Relaxed structures: Ia-3 Mg3P2(110) on Imma MgB7(010)

1 cell of Mg3P2(110) on 2 of MgB7(010), with [1-11] along [10-1]; the film is strained by −0.5% and −4.4% in the plane and +1.3% along its normal. The learned potential PET-MAD placed the film on the substrate, for up to three pairs of terminations. DFT then relaxed up to 6 Å on each side of the interface, with the rest of the substrate held and the rest of the film rigid, and the same atoms of each slab alone.

The interface (224 B, 92 Mg and 40 P atoms), relaxed in r2SCAN+rVV10:
356
Lattice="5.9545 8.0925 0 -5.9545 8.0925 0 0 0 56" pbc="T T F"
Mg -1.456 1.989 7.25
Mg -1.456 10.081 7.25
Mg -0.02 5.217 7.722
Mg -0.02 13.309 7.722
B -2.955 4.261 8.235
B 3 4.261 8.235
B -0.01 7.854 8.164
B -0.011 15.946 8.164
B 0.029 3.065 8.477
B 0.029 11.157 8.477
B -2.997 9.076 8.622
B 2.957 9.076 8.622
B 0.026 1.389 8.923
B 0.026 9.481 8.923
B -2.985 10.765 8.925
B 2.969 10.765 8.925
B 1.521 3.699 9.02
B -4.497 8.445 9.015
B -1.456 8.439 9.019
B 1.458 8.445 9.015
B 4.498 8.439 9.019
B 1.521 11.791 9.02
B -1.501 3.698 9.05
B -1.501 11.79 9.05
B -3.904 5.392 9.212
B -2.043 5.39 9.223
B 2.051 5.392 9.212
B 3.911 5.39 9.223
B -0.94 6.773 9.243
B 0.949 6.776 9.237
B -0.94 14.866 9.243
B 0.949 14.869 9.237
B -0.928 1.327 10.519
B 0.932 1.325 10.508
B -0.928 9.419 10.519
B 0.932 9.418 10.508
B -3.904 10.811 10.52
B -2.045 10.811 10.538
B 2.05 10.811 10.52
B 3.91 10.811 10.538
B -1.508 4.406 10.698
B 1.515 4.409 10.682
B -2.976 5.47 10.735
B 2.979 5.47 10.735
B 0.001 6.676 10.749
B -4.483 7.732 10.683
B -1.473 7.734 10.689
B 1.471 7.732 10.683
B 4.482 7.734 10.689
B -1.508 12.498 10.698
B 1.515 12.501 10.682
B 0.001 14.768 10.749
B 0.002 4.97 11.368
B -2.977 7.168 11.373
B 2.977 7.168 11.373
B 0.002 13.062 11.368
B 0.001 0.204 11.585
B 0.001 8.296 11.585
B -2.978 11.934 11.586
B 2.977 11.934 11.586
Mg 0 2.95 12.451
Mg -4.466 6.069 12.451
Mg -1.489 6.069 12.451
Mg 1.489 6.069 12.451
Mg 4.466 6.069 12.451
Mg -2.977 9.189 12.451
Mg 2.977 9.189 12.451
Mg 0 11.042 12.451
B 0 0.198 13.322
B 0 8.29 13.322
B -2.977 11.941 13.322
B 2.977 11.941 13.322
B 0 4.98 13.579
B -2.977 7.159 13.579
B 2.977 7.159 13.579
B 0 13.072 13.579
B -1.506 4.408 14.241
B 1.506 4.408 14.241
B -2.977 5.473 14.194
B 2.977 5.473 14.194
B 0 6.666 14.194
B -4.483 7.731 14.241
B -1.471 7.731 14.241
B 1.471 7.731 14.241
B 4.484 7.731 14.241
B -1.506 12.5 14.241
B 1.506 12.5 14.241
B 0 14.758 14.194
B -0.927 1.322 14.389
B 0.927 1.322 14.389
B -0.927 9.414 14.389
B 0.927 9.414 14.389
B -3.904 10.817 14.389
B -2.05 10.817 14.389
B 2.05 10.817 14.389
B 3.904 10.817 14.389
B -3.904 5.368 15.721
B -2.05 5.368 15.721
B 2.05 5.368 15.721
B 3.904 5.368 15.721
B -0.927 6.771 15.721
B 0.927 6.77 15.721
B -0.927 14.863 15.721
B 0.927 14.863 15.721
B 0 1.427 15.916
B -1.506 3.685 15.87
B 1.506 3.685 15.87
B -4.483 8.454 15.87
B -1.471 8.454 15.87
B 1.471 8.454 15.87
B 4.484 8.454 15.87
B 0 9.519 15.916
B -2.977 10.712 15.916
B 2.977 10.712 15.916
B -1.506 11.777 15.87
B 1.506 11.777 15.87
B 0 3.113 16.532
B -2.977 9.026 16.532
B 2.977 9.026 16.532
B 0 11.205 16.532
B -2.977 4.244 16.788
B 2.977 4.244 16.788
B 0 7.894 16.788
B 0 15.987 16.788
Mg -1.489 2.023 17.659
Mg 1.489 2.023 17.659
Mg 0 5.143 17.659
Mg -2.977 6.996 17.659
Mg 2.977 6.996 17.659
Mg -1.489 10.116 17.659
Mg 1.489 10.116 17.659
Mg 0 13.235 17.659
B -2.977 4.244 18.53
B 2.977 4.244 18.53
B 0 7.894 18.53
B 0 15.987 18.53
B 0 3.113 18.787
B -2.977 9.026 18.787
B 2.977 9.026 18.787
B 0 11.205 18.787
B 0 1.427 19.402
B -1.506 3.685 19.449
B 1.506 3.685 19.449
B -4.484 8.454 19.449
B -1.471 8.454 19.449
B 1.471 8.454 19.449
B 4.483 8.454 19.449
B 0 9.519 19.402
B -2.977 10.712 19.402
B 2.977 10.712 19.402
B -1.506 11.777 19.449
B 1.506 11.777 19.449
B -3.904 5.368 19.597
B -2.05 5.368 19.597
B 2.05 5.368 19.597
B 3.904 5.368 19.597
B -0.927 6.771 19.597
B 0.927 6.77 19.597
B -0.927 14.863 19.597
B 0.927 14.863 19.597
B -0.927 1.322 20.929
B 0.927 1.322 20.929
B -0.927 9.414 20.929
B 0.927 9.414 20.929
B -3.904 10.817 20.929
B -2.05 10.817 20.929
B 2.05 10.817 20.929
B 3.904 10.817 20.929
B -1.506 4.408 21.078
B 1.506 4.408 21.078
B -2.977 5.473 21.124
B 2.977 5.473 21.124
B 0 6.666 21.124
B -4.483 7.731 21.078
B -1.471 7.731 21.078
B 1.471 7.731 21.078
B 4.483 7.731 21.078
B -1.506 12.5 21.078
B 1.506 12.5 21.078
B 0 14.758 21.124
B 0 4.98 21.739
B -2.977 7.159 21.739
B 2.977 7.159 21.739
B 0 13.072 21.739
B 0 0.198 21.996
B 0 8.29 21.996
B -2.977 11.941 21.996
B 2.977 11.941 21.996
Mg 0 2.95 22.867
Mg -4.466 6.069 22.867
Mg -1.489 6.069 22.867
Mg 1.489 6.069 22.867
Mg 4.466 6.069 22.867
Mg -2.977 9.189 22.867
Mg 2.977 9.189 22.867
Mg 0 11.042 22.867
B -2.972 11.909 23.746
B 0.001 0.234 23.755
B -0.002 8.325 23.752
B 2.973 11.908 23.762
B -0.002 4.971 23.979
B -2.98 7.163 23.992
B 2.976 7.162 23.975
B 0.005 13.066 23.979
B 1.505 4.394 24.648
B -2.984 5.444 24.575
B 2.985 5.449 24.573
B -0.003 6.683 24.579
B 1.465 7.741 24.648
B 4.486 7.741 24.64
B 0.002 14.775 24.58
B -1.504 4.387 24.662
B -4.487 7.743 24.669
B -1.476 7.751 24.659
B -1.489 12.482 24.655
B 1.496 12.477 24.673
B -0.932 1.327 24.868
B 0.927 1.325 24.884
B -0.922 9.423 24.868
B 0.922 9.422 24.866
B -3.901 10.805 24.861
B -2.026 10.813 24.853
B 2.041 10.808 24.892
B 3.898 10.803 24.889
B -3.929 5.349 26.075
B -2.03 5.356 26.054
B 2.038 5.363 26.059
B 3.941 5.356 26.066
B 0.934 6.747 26.074
B -0.939 6.757 26.069
B -0.948 14.842 26.063
B 0.931 14.848 26.09
B 1.533 3.712 26.302
B 1.468 8.443 26.298
B 4.465 8.441 26.295
B -1.466 8.476 26.333
B -1.469 11.771 26.339
B -1.524 3.688 26.353
B -4.501 8.454 26.352
B -2.926 10.741 26.378
B 1.508 11.766 26.38
B -0.016 1.363 26.468
B -0.001 9.488 26.453
B 2.973 10.726 26.472
B -0.008 3.041 26.831
B 2.98 9.047 26.992
B 0.009 11.144 27.047
B -0.013 7.783 27.149
B -3.007 9.111 27.056
B -2.965 4.346 27.195
B 3.017 4.342 27.173
B -0.042 15.869 27.155
Mg -2.934 6.963 27.443
Mg 2.925 6.904 27.548
Mg 1.906 2.736 28.298
Mg 1.436 9.473 28.52
Mg 4.351 9.28 28.797
Mg -1.33 4.742 28.867
Mg 1.421 12.976 28.871
P -0.274 15.053 29.029
P -0.143 7.119 29.087
Mg -1.667 9.205 29.086
P -0.17 11.146 29.248
Mg -1.891 12.873 29.35
P 0.016 2.805 29.743
Mg -4.579 8.543 29.922
P -3.053 5.055 31.131
Mg 1.46 7.228 31.107
P 2.95 9.239 31.312
Mg 1.28 11.15 31.302
Mg -1.67 7.064 31.403
Mg 1.734 3.297 31.51
P -2.86 9.28 31.506
Mg 4.633 7.372 31.572
P 3.081 5.351 31.653
Mg -1.504 3.141 31.781
P 0.014 7.346 33.309
Mg 1.846 13.392 33.424
Mg -4.489 9.023 33.465
Mg -1.353 9.496 33.519
P 0.268 3.168 33.612
P 0.366 11.26 33.644
Mg 1.458 5.409 33.744
Mg 1.847 9.125 33.679
Mg -1.383 13.01 33.687
P 0.005 15.16 33.756
Mg -1.402 3.212 35.455
Mg -1.266 7.064 35.51
P -2.888 9.067 35.514
P -2.939 5.182 35.741
P 3.018 5.183 35.739
Mg 4.303 7.341 35.695
Mg 1.733 3.021 35.783
Mg -4.474 7.155 36.024
P 2.971 9.388 35.964
Mg 1.346 11.39 35.968
P 0.046 3.321 37.66
Mg -1.733 9.303 37.743
Mg -1.365 13.061 37.738
Mg 1.468 5.455 37.77
P -0.274 7.201 37.882
P -0.203 15.294 37.881
Mg -1.739 5.096 38.022
Mg 1.474 8.949 37.99
Mg 4.589 9.434 38.025
P 0.05 11.084 38.104
Mg -4.48 7.258 39.742
Mg 1.347 3.02 39.795
P 2.972 5.017 39.796
P -2.938 9.228 40.022
P 3.018 9.228 40.024
Mg 1.734 11.392 39.982
Mg 4.301 7.064 40.066
P -2.892 5.346 40.251
Mg -1.271 7.343 40.253
Mg -1.394 11.199 40.305
P 0.032 15.463 41.943
Mg 1.818 5.266 42.026
Mg 1.448 9.021 42.024
Mg 4.564 9.505 42.057
P 0.354 3.161 42.167
P 0.283 11.253 42.168
Mg -1.39 4.907 42.277
Mg -4.139 9.151 42.303
Mg 1.442 13.486 42.311
P 0.036 7.042 42.389
Mg -1.402 11.304 44.026
Mg 4.688 7.064 44.08
P 3.072 9.071 44.087
P -2.918 5.191 44.292
P 3.011 5.191 44.305
Mg -1.657 7.373 44.26
Mg 1.739 11.12 44.318
Mg 1.359 3.291 44.532
P -2.994 9.401 44.522
Mg 1.46 7.16 44.585
P 0.052 11.423 46.184
Mg -1.378 4.976 46.314
Mg 4.287 9.316 46.29
Mg 1.496 13.539 46.327
P -0.207 15.311 46.394
P -0.23 7.234 46.506
Mg -1.732 13.212 46.609
P 0.129 3.047 46.749
Mg -4.41 8.95 46.652
Mg -1.421 9.494 46.682
Mg 1.702 7.135 48.06
Mg 1.496 11.008 48.123
Mg 2.086 3.346 48.398
P -3.047 4.961 48.406
Mg -2.007 7.12 48.454
P 3.069 9.191 48.6
Mg -1.49 3.097 48.664
Mg 4.658 7.278 48.664
P -2.946 9.257 48.666
P 3.19 5.384 48.885

The strained slab of Ia-3 Mg3P2(110) alone (60 Mg and 40 P atoms), relaxed in r2SCAN+rVV10:
100
Lattice="5.9545 8.0925 0 -5.9545 8.0925 0 0 0 33.6" pbc="T T F"
P 0.141 11.357 6.82
P -0.186 7.197 7.076
P -0.467 15.188 7.114
Mg -1.061 4.992 7.212
Mg 4.177 9.198 7.196
Mg 1.284 13.467 7.246
P 0.005 2.84 7.327
Mg -1.108 9.403 7.394
Mg -1.587 12.929 7.554
Mg -4.751 8.79 7.655
Mg 1.414 7.18 8.95
P -2.969 4.977 9.028
Mg 1.291 11.044 9.044
Mg 1.63 3.276 9.244
Mg -1.631 7.069 9.243
P -2.925 9.256 9.264
P 2.952 9.152 9.369
Mg -1.428 3.005 9.583
P 3.005 5.28 9.58
Mg 4.634 7.268 9.569
P -0.035 7.304 11.237
Mg -4.518 8.977 11.309
Mg 1.818 13.306 11.297
Mg -1.404 9.45 11.365
P 0.236 3.102 11.465
P 0.342 11.203 11.455
Mg 1.39 5.345 11.621
Mg 1.748 9.058 11.622
Mg -1.418 12.927 11.592
P 0.017 15.079 11.68
Mg -1.44 3.162 13.32
Mg -1.305 7.014 13.375
P -2.926 9.017 13.379
Mg 1.695 2.971 13.648
P -2.978 5.132 13.606
P 2.979 5.133 13.604
Mg 4.265 7.291 13.56
P 2.932 9.338 13.829
Mg 1.308 11.34 13.833
Mg -4.513 7.105 13.889
P 0.007 3.271 15.525
Mg 1.429 5.405 15.635
Mg -1.771 9.254 15.608
Mg -1.403 13.011 15.604
P -0.313 7.151 15.747
P -0.242 15.245 15.746
Mg -1.778 5.046 15.887
Mg 1.435 8.899 15.855
Mg 4.55 9.384 15.89
P 0.012 11.034 15.969
Mg -4.519 7.208 17.607
Mg 1.308 2.97 17.66
P 2.934 4.967 17.661
Mg 1.695 11.342 17.847
Mg 4.262 7.014 17.931
P -2.976 9.178 17.887
P 2.98 9.179 17.889
P -2.931 5.296 18.116
Mg -1.31 7.293 18.118
Mg -1.433 11.149 18.17
P -0.007 15.414 19.808
Mg 1.78 5.216 19.89
Mg 1.41 8.972 19.889
Mg 4.526 9.455 19.922
P 0.315 3.111 20.032
P 0.245 11.204 20.033
Mg -1.429 4.858 20.142
Mg -4.177 9.101 20.168
Mg 1.404 13.436 20.176
P -0.003 6.992 20.254
Mg 4.649 7.014 21.945
Mg -1.44 11.254 21.891
P 3.034 9.021 21.952
Mg -1.696 7.324 22.125
P -2.957 5.142 22.157
P 2.973 5.142 22.17
Mg 1.701 11.07 22.183
Mg 1.32 3.242 22.397
P -3.033 9.352 22.387
Mg 1.421 7.11 22.45
P 0.013 11.373 24.049
Mg -1.416 4.926 24.179
Mg 4.249 9.267 24.155
Mg 1.457 13.489 24.192
P -0.245 15.261 24.259
P -0.269 7.184 24.371
Mg -4.448 8.9 24.517
Mg -1.46 9.445 24.547
Mg -1.77 13.162 24.474
P 0.09 2.998 24.614
Mg 1.664 7.086 25.925
Mg 1.458 10.958 25.988
Mg 2.047 3.297 26.263
P -3.085 4.912 26.271
Mg -2.046 7.071 26.319
Mg -1.529 3.048 26.529
Mg 4.619 7.228 26.529
P 3.03 9.141 26.465
P -2.984 9.208 26.531
P 3.152 5.334 26.75

The interface (224 B, 92 Mg and 40 P atoms), relaxed in r2SCAN+rVV10:
356
Lattice="5.9545 8.0925 0 -5.9545 8.0925 0 0 0 56" pbc="T T F"
Mg -1.456 1.989 7.249
Mg -1.456 10.081 7.249
Mg -0.02 5.217 7.721
Mg -0.02 13.309 7.721
B -2.955 4.261 8.233
B 3 4.261 8.233
B -0.01 7.854 8.163
B -0.011 15.946 8.163
B 0.029 3.065 8.476
B 0.029 11.157 8.476
B -2.997 9.076 8.621
B 2.957 9.076 8.621
B 0.026 1.389 8.921
B 0.026 9.481 8.921
B -2.985 10.765 8.924
B 2.969 10.765 8.924
B -1.501 3.698 9.049
B 1.521 3.699 9.019
B -4.497 8.445 9.014
B -1.456 8.439 9.018
B 1.458 8.445 9.014
B 4.498 8.439 9.018
B -1.501 11.79 9.049
B 1.521 11.791 9.019
B -3.904 5.392 9.211
B -2.043 5.39 9.222
B 2.051 5.392 9.211
B 3.911 5.39 9.222
B -0.94 6.773 9.242
B 0.949 6.776 9.236
B -0.94 14.866 9.242
B 0.949 14.869 9.236
B -0.928 1.327 10.518
B 0.932 1.325 10.506
B -0.928 9.419 10.518
B 0.932 9.418 10.506
B -3.904 10.811 10.518
B -2.045 10.811 10.537
B 2.05 10.811 10.518
B 3.91 10.811 10.537
B -1.508 4.406 10.696
B 1.515 4.409 10.681
B -2.976 5.47 10.733
B 2.979 5.47 10.733
B 0.001 6.676 10.748
B -4.483 7.732 10.682
B -1.473 7.734 10.688
B 1.471 7.732 10.682
B 4.482 7.734 10.688
B -1.508 12.498 10.696
B 1.515 12.501 10.681
B 0.001 14.768 10.748
B 0.002 4.97 11.367
B -2.977 7.168 11.371
B 2.977 7.168 11.371
B 0.002 13.062 11.367
B 0.001 0.204 11.584
B 0.001 8.296 11.584
B -2.978 11.934 11.585
B 2.977 11.934 11.585
Mg 0 2.95 12.45
Mg -4.466 6.069 12.45
Mg -1.489 6.069 12.45
Mg 1.489 6.069 12.45
Mg 4.466 6.069 12.45
Mg -2.977 9.189 12.45
Mg 2.977 9.189 12.45
Mg 0 11.042 12.45
B 0 0.198 13.321
B 0 8.29 13.321
B -2.977 11.941 13.321
B 2.977 11.941 13.321
B 0 4.98 13.578
B -2.977 7.159 13.578
B 2.977 7.159 13.578
B 0 13.072 13.578
B -1.506 4.408 14.239
B 1.506 4.408 14.239
B -2.977 5.473 14.193
B 2.977 5.473 14.193
B 0 6.666 14.193
B -4.483 7.731 14.239
B -1.471 7.731 14.239
B 1.471 7.731 14.239
B 4.484 7.731 14.239
B -1.506 12.5 14.239
B 1.506 12.5 14.239
B 0 14.758 14.193
B -0.927 1.322 14.387
B 0.927 1.322 14.387
B -0.927 9.414 14.387
B 0.927 9.414 14.387
B -3.904 10.817 14.387
B -2.05 10.817 14.387
B 2.05 10.817 14.387
B 3.904 10.817 14.387
B -3.904 5.368 15.72
B -2.05 5.368 15.72
B 2.05 5.368 15.72
B 3.904 5.368 15.72
B -0.927 6.771 15.72
B 0.927 6.77 15.72
B -0.927 14.863 15.72
B 0.927 14.863 15.72
B 0 1.427 15.915
B -1.506 3.685 15.868
B 1.506 3.685 15.868
B -4.483 8.454 15.868
B -1.471 8.454 15.868
B 1.471 8.454 15.868
B 4.484 8.454 15.868
B 0 9.519 15.915
B -2.977 10.712 15.915
B 2.977 10.712 15.915
B -1.506 11.777 15.868
B 1.506 11.777 15.868
B 0 3.113 16.53
B -2.977 9.026 16.53
B 2.977 9.026 16.53
B 0 11.205 16.53
B -2.977 4.244 16.787
B 2.977 4.244 16.787
B 0 7.894 16.787
B 0 15.987 16.787
Mg -1.489 2.023 17.658
Mg 1.489 2.023 17.658
Mg 0 5.143 17.658
Mg -2.977 6.996 17.658
Mg 2.977 6.996 17.658
Mg -1.489 10.116 17.658
Mg 1.489 10.116 17.658
Mg 0 13.235 17.658
B -2.977 4.244 18.529
B 2.977 4.244 18.529
B 0 7.894 18.529
B 0 15.987 18.529
B 0 3.113 18.785
B -2.977 9.026 18.785
B 2.977 9.026 18.785
B 0 11.205 18.785
B 0 1.427 19.401
B -1.506 3.685 19.447
B 1.506 3.685 19.447
B -4.484 8.454 19.447
B -1.471 8.454 19.447
B 1.471 8.454 19.447
B 4.483 8.454 19.447
B 0 9.519 19.401
B -2.977 10.712 19.401
B 2.977 10.712 19.401
B -1.506 11.777 19.447
B 1.506 11.777 19.447
B -3.904 5.368 19.596
B -2.05 5.368 19.596
B 2.05 5.368 19.596
B 3.904 5.368 19.596
B -0.927 6.771 19.596
B 0.927 6.77 19.596
B -0.927 14.863 19.596
B 0.927 14.863 19.596
B -0.927 1.322 20.928
B 0.927 1.322 20.928
B -0.927 9.414 20.928
B 0.927 9.414 20.928
B -3.904 10.817 20.928
B -2.05 10.817 20.928
B 2.05 10.817 20.928
B 3.904 10.817 20.928
B -1.506 4.408 21.076
B 1.506 4.408 21.076
B -2.977 5.473 21.123
B 2.977 5.473 21.123
B 0 6.666 21.123
B -4.483 7.731 21.076
B -1.471 7.731 21.076
B 1.471 7.731 21.076
B 4.483 7.731 21.076
B -1.506 12.5 21.076
B 1.506 12.5 21.076
B 0 14.758 21.123
B 0 4.98 21.738
B -2.977 7.159 21.738
B 2.977 7.159 21.738
B 0 13.072 21.738
B 0 0.198 21.995
B 0 8.29 21.995
B -2.977 11.941 21.995
B 2.977 11.941 21.995
Mg 0 2.95 22.866
Mg -4.466 6.069 22.866
Mg -1.489 6.069 22.866
Mg 1.489 6.069 22.866
Mg 4.466 6.069 22.866
Mg -2.977 9.189 22.866
Mg 2.977 9.189 22.866
Mg 0 11.042 22.866
B 0 0.241 23.739
B 0.007 8.327 23.754
B -2.97 11.92 23.751
B 2.966 11.918 23.761
B -0.002 4.974 23.98
B -2.975 7.168 23.979
B 2.979 7.165 23.977
B 0 13.071 23.987
B 1.507 4.399 24.648
B -2.986 5.456 24.574
B 2.985 5.454 24.584
B 0.003 6.683 24.584
B 4.487 7.748 24.634
B -4.485 7.752 24.638
B 0.002 14.782 24.57
B -1.51 4.4 24.659
B -1.462 7.749 24.651
B 1.472 7.742 24.654
B -1.494 12.489 24.678
B 1.491 12.484 24.675
B -0.934 1.342 24.845
B 0.935 1.341 24.844
B -0.912 9.429 24.867
B 0.929 9.424 24.872
B -3.893 10.82 24.854
B -2.026 10.822 24.871
B 2.036 10.815 24.892
B 3.889 10.817 24.879
B -3.928 5.364 26.072
B -2.039 5.375 26.063
B 2.041 5.374 26.079
B 3.929 5.354 26.087
B 0.948 6.745 26.086
B -0.933 6.756 26.079
B -0.935 14.851 26.058
B 0.932 14.864 26.068
B -1.541 3.703 26.337
B 1.53 3.714 26.314
B 1.487 8.435 26.307
B -4.476 8.465 26.286
B -1.449 8.459 26.31
B 4.478 8.455 26.278
B -0.012 1.374 26.418
B -2.93 10.754 26.409
B -1.492 11.783 26.382
B 1.502 11.775 26.386
B 0.008 9.486 26.458
B 2.97 10.731 26.466
B -0.027 3.078 26.779
B 2.993 9.045 26.987
B -2.939 9.082 26.962
B -0.009 11.151 27.052
B -0.012 15.908 27.127
B 2.951 4.338 27.229
B -2.979 4.354 27.195
B 0.007 7.784 27.151
Mg -3.017 6.992 27.499
Mg 3.176 6.892 27.635
Mg -4.349 10.224 28.092
Mg 1.461 9.467 28.535
Mg 4.437 9.515 28.666
Mg 1.296 13.03 28.8
Mg -1.479 4.801 28.922
Mg -1.691 9.241 28.968
P -0.017 15.274 29.007
P -0.018 7.096 29.131
Mg 1.785 4.877 29.335
P -0.164 11.166 29.27
P 0.106 3.028 29.762
Mg -4.94 8.757 30.599
P -3.1 5.166 31.079
Mg 4.458 7.171 31.088
Mg -1.681 11.599 31.203
P 3.152 9.337 31.309
Mg 1.423 11.132 31.291
Mg -1.673 7.122 31.437
Mg 1.4 7.582 31.409
P -2.767 9.366 31.483
P 2.78 5.43 31.632
Mg -1.439 3.388 31.699
P -0.051 11.604 33.32
Mg 1.645 13.564 33.266
P -0.018 15.502 33.292
Mg -4.428 9.424 33.386
Mg 1.154 5.175 33.52
P -0.1 7.333 33.499
Mg -1.327 9.513 33.59
Mg 4.145 9.179 33.72
P -0.169 3.126 33.839
Mg -1.633 13.532 33.768
Mg 1.479 7.571 35.548
P -3.059 9.222 35.467
Mg 1.109 11.327 35.549
Mg -1.637 7.088 35.581
P -3.381 5.339 35.691
P 2.644 5.339 35.692
Mg 1.485 3.107 35.835
Mg -1.637 3.593 35.801
Mg -4.843 7.441 35.827
P 2.892 9.551 35.913
Mg -1.625 13.381 37.55
P -0.139 7.526 37.608
Mg -1.761 9.529 37.604
P -0.09 3.317 37.833
Mg 4.579 9.252 37.789
P -0.088 11.411 37.835
Mg 1.194 5.479 37.877
Mg 1.447 9.437 38.118
Mg 1.581 13.295 38.062
P -0.043 15.297 38.058
Mg -1.663 3.532 39.833
P 2.881 5.179 39.754
Mg -1.294 7.289 39.837
Mg 1.459 3.045 39.865
P -2.753 9.392 39.976
P 3.13 9.391 39.975
Mg 4.293 7.159 40.119
Mg -4.501 7.644 40.084
Mg -1.288 11.497 40.116
P -3.077 5.509 40.198
Mg 1.453 9.334 41.836
P -0.045 3.483 41.89
Mg 1.581 5.481 41.889
P -0.089 7.364 42.116
Mg 1.194 13.293 42.076
P -0.091 15.457 42.118
Mg 4.581 9.529 42.16
Mg -1.756 9.249 42.347
P -0.135 11.247 42.346
Mg -1.633 5.394 42.399
P 2.87 9.224 44.036
Mg 1.153 3.202 44.087
Mg 4.309 7.073 44.121
Mg -4.451 7.572 44.093
P -3.302 5.332 44.249
P 2.555 5.345 44.257
Mg -1.663 11.678 44.341
Mg 1.075 7.446 44.416
Mg 1.449 11.214 44.406
P -3.036 9.535 44.466
Mg -1.63 5.241 46.12
Mg 4.225 9.495 46.133
P -0.107 15.603 46.125
P -0.06 3.292 46.333
P -0.151 11.496 46.438
Mg -1.441 9.305 46.46
Mg 1.258 13.599 46.469
Mg 1.588 5.19 46.666
P -0.104 7.211 46.675
Mg -4.48 9.412 46.757
Mg 1.681 11.02 48.038
Mg 4.468 7.068 48.139
Mg -1.974 11.631 48.31
P -3.069 5.076 48.374
Mg -1.306 3.336 48.493
Mg -2.009 7.228 48.505
Mg 1.593 7.604 48.467
P 3.356 9.326 48.577
P -2.888 9.426 48.626
P 2.745 5.501 48.872

The strained slab of Ia-3 Mg3P2(110) alone (60 Mg and 40 P atoms), relaxed in r2SCAN+rVV10:
100
Lattice="5.9545 8.0925 0 -5.9545 8.0925 0 0 0 33.6" pbc="T T F"
P -0.217 15.6 6.808
Mg -1.469 5.227 7.044
Mg 4.266 9.416 7.048
P -0.017 11.386 7.032
P -0.071 3.228 7.104
P 0.085 7.1 7.309
Mg -0.978 9.251 7.261
Mg 0.908 13.572 7.313
Mg 1.5 5.058 7.582
Mg -4.685 9.258 7.644
P -3.094 5.176 8.95
Mg 1.456 11.073 9.049
Mg -1.543 11.632 9.028
Mg 4.722 7.25 9.111
P -2.744 9.363 9.2
P 3.214 9.353 9.336
Mg -1.277 3.358 9.429
Mg -1.582 7.103 9.399
Mg 1.493 7.588 9.398
P 2.932 5.46 9.547
Mg -4.434 9.299 11.128
P 0.041 11.529 11.179
Mg 1.639 13.523 11.177
Mg 1.238 5.163 11.401
P -0.057 7.324 11.43
P -0.024 15.413 11.414
Mg -1.314 9.509 11.451
P -0.093 3.112 11.645
Mg 4.254 9.187 11.671
Mg -1.552 13.413 11.717
P -3.008 9.191 13.338
Mg 1.53 7.54 13.419
Mg 1.16 11.296 13.42
Mg -1.586 7.057 13.452
P -3.33 5.308 13.562
P 2.695 5.308 13.563
Mg 1.536 3.076 13.706
Mg -1.587 3.562 13.672
Mg -4.792 7.411 13.698
P 2.942 9.52 13.784
Mg -1.575 13.35 15.42
P -0.089 7.495 15.479
Mg -1.71 9.498 15.475
P -0.04 3.287 15.704
Mg 1.245 5.449 15.748
Mg 4.629 9.221 15.66
P -0.038 11.38 15.706
Mg 1.631 13.264 15.933
P 0.007 15.266 15.929
Mg 1.498 9.407 15.989
P 2.932 5.148 17.625
Mg 1.51 3.015 17.735
Mg -1.612 3.501 17.703
Mg -1.244 7.258 17.708
P -2.703 9.361 17.847
P 3.181 9.36 17.846
Mg 4.343 7.128 17.99
Mg -4.45 7.613 17.955
Mg -1.237 11.466 17.987
P -3.027 5.478 18.069
Mg 1.504 9.304 19.707
P 0.006 3.452 19.761
Mg 1.631 5.45 19.76
Mg 1.244 13.262 19.947
P -0.039 7.334 19.987
Mg 4.632 9.498 20.031
P -0.04 15.426 19.989
Mg -1.705 9.219 20.218
P -0.085 11.216 20.216
Mg -1.582 5.363 20.27
P 2.92 9.193 21.907
Mg 1.203 3.171 21.957
Mg 4.359 7.043 21.992
Mg -4.4 7.542 21.964
P -3.252 5.301 22.119
P 2.606 5.314 22.127
Mg -1.612 11.648 22.212
Mg 1.125 7.415 22.287
P -2.986 9.504 22.337
Mg 1.5 11.183 22.277
Mg -1.58 5.21 23.99
Mg 4.275 9.464 24.004
P -0.056 15.572 23.996
P -0.009 3.261 24.203
Mg -1.39 9.275 24.331
P -0.101 11.465 24.309
Mg 1.308 13.568 24.34
Mg 1.639 5.159 24.537
P -0.054 7.181 24.546
Mg -4.429 9.381 24.628
Mg 1.732 10.989 25.908
Mg 4.518 7.038 26.01
P -3.019 5.045 26.245
Mg -1.923 11.601 26.181
Mg 1.644 7.573 26.338
Mg -1.256 3.305 26.364
Mg -1.958 7.197 26.376
P 3.407 9.296 26.448
P -2.837 9.395 26.497
P 2.795 5.47 26.743
